Relaxed structures: P63/mmc Re(0001) on R-3m KNdTe2(0001)

6 cells of Re(0001) on 2 of KNdTe2(0001), with [1-100] along [11-20]; the film is strained by −3.5% and −3.5% in the plane and +1.8% along its normal. The learned potential PET-MAD placed the film on the substrate, for up to three pairs of terminations. DFT then relaxed up to 6 Å on each side of the interface, with the rest of the substrate held and the rest of the film rigid, and the same atoms of each slab alone.

The interface (K6Nd6Re36Te12), relaxed in r2SCAN+rVV10:
60
Lattice="-2.2978 3.9799 0 -6.8934 -3.9799 0 0 0 51.84" pbc="T T F"
K -4.619 -0.016 6.715
Te -4.573 2.665 8.642
Te -6.917 -1.343 8.665
Nd -6.913 1.313 10.478
Nd -2.281 1.332 10.474
Te -4.596 0 12.289
Te 0 0 12.289
K -6.893 -1.327 14.575
K -2.298 -1.327 14.575
Te -4.596 -2.653 16.861
Te -2.298 1.327 16.861
Nd -4.596 0 18.633
Nd 0 0 18.633
Te -6.893 -1.327 20.404
Te -2.298 -1.327 20.404
K -4.596 -2.653 22.69
K -2.298 1.327 22.69
Te -4.596 0 24.976
Te 0 0 24.976
Nd -6.91 -1.336 26.76
Nd -2.283 -1.318 26.78
Te -4.623 -2.669 28.494
Te -2.274 1.341 28.528
K -4.604 -0.005 30.561
Re -6.887 -3.892 33.902
Re -4.588 -2.566 33.897
Re -6.886 -1.238 33.901
Re -2.292 -1.24 33.9
Re -4.588 0.086 33.938
Re -2.292 1.414 33.89
Re -8.416 -1.245 36.049
Re -1.522 0.085 36.05
Re -6.119 -2.571 36.052
Re -3.818 -1.247 36.062
Re -6.122 0.082 36.063
Re -3.817 1.412 36.06
Re -6.883 -3.898 38.384
Re -4.587 -2.571 38.395
Re -6.884 -1.245 38.392
Re -2.287 -1.244 38.392
Re -4.586 0.083 38.383
Re -2.287 1.409 38.395
Re -6.112 -2.579 40.611
Re -8.41 -1.253 40.611
Re -3.815 -1.253 40.611
Re -6.112 0.074 40.611
Re -1.517 0.074 40.611
Re -3.815 1.401 40.611
Re -6.881 -3.904 42.883
Re -4.584 -2.578 42.883
Re -6.881 -1.251 42.883
Re -2.286 -1.251 42.883
Re -4.584 0.075 42.883
Re -2.286 1.402 42.883
Re -6.114 -2.58 45.095
Re -8.412 -1.254 45.095
Re -3.817 -1.254 45.095
Re -6.114 0.073 45.095
Re -1.519 0.073 45.095
Re -3.817 1.399 45.095

The strained slab of P63/mmc Re(0001) alone (Re36), relaxed in r2SCAN+rVV10:
36
Lattice="-2.2978 3.9799 0 -6.8934 -3.9799 0 0 0 25.6" pbc="T T F"
Re -6.889 -3.884 7.227
Re -4.591 -2.557 7.227
Re -6.889 -1.23 7.227
Re -2.293 -1.23 7.227
Re -4.591 0.096 7.227
Re -2.293 1.423 7.227
Re -6.121 -2.56 9.379
Re -8.419 -1.233 9.378
Re -3.823 -1.233 9.378
Re -6.121 0.093 9.378
Re -1.525 0.093 9.378
Re -3.823 1.42 9.378
Re -6.887 -3.885 11.712
Re -4.59 -2.559 11.712
Re -6.887 -1.232 11.712
Re -2.292 -1.232 11.712
Re -4.59 0.094 11.712
Re -2.292 1.421 11.712
Re -6.116 -2.569 13.933
Re -8.414 -1.242 13.933
Re -3.818 -1.242 13.933
Re -6.116 0.085 13.933
Re -1.52 0.085 13.933
Re -3.818 1.411 13.933
Re -6.885 -3.894 16.205
Re -4.587 -2.567 16.205
Re -6.885 -1.241 16.205
Re -2.289 -1.241 16.205
Re -4.587 0.086 16.205
Re -2.289 1.413 16.205
Re -6.118 -2.57 18.417
Re -8.415 -1.243 18.417
Re -3.82 -1.243 18.417
Re -6.118 0.083 18.417
Re -1.522 0.083 18.417
Re -3.82 1.41 18.417
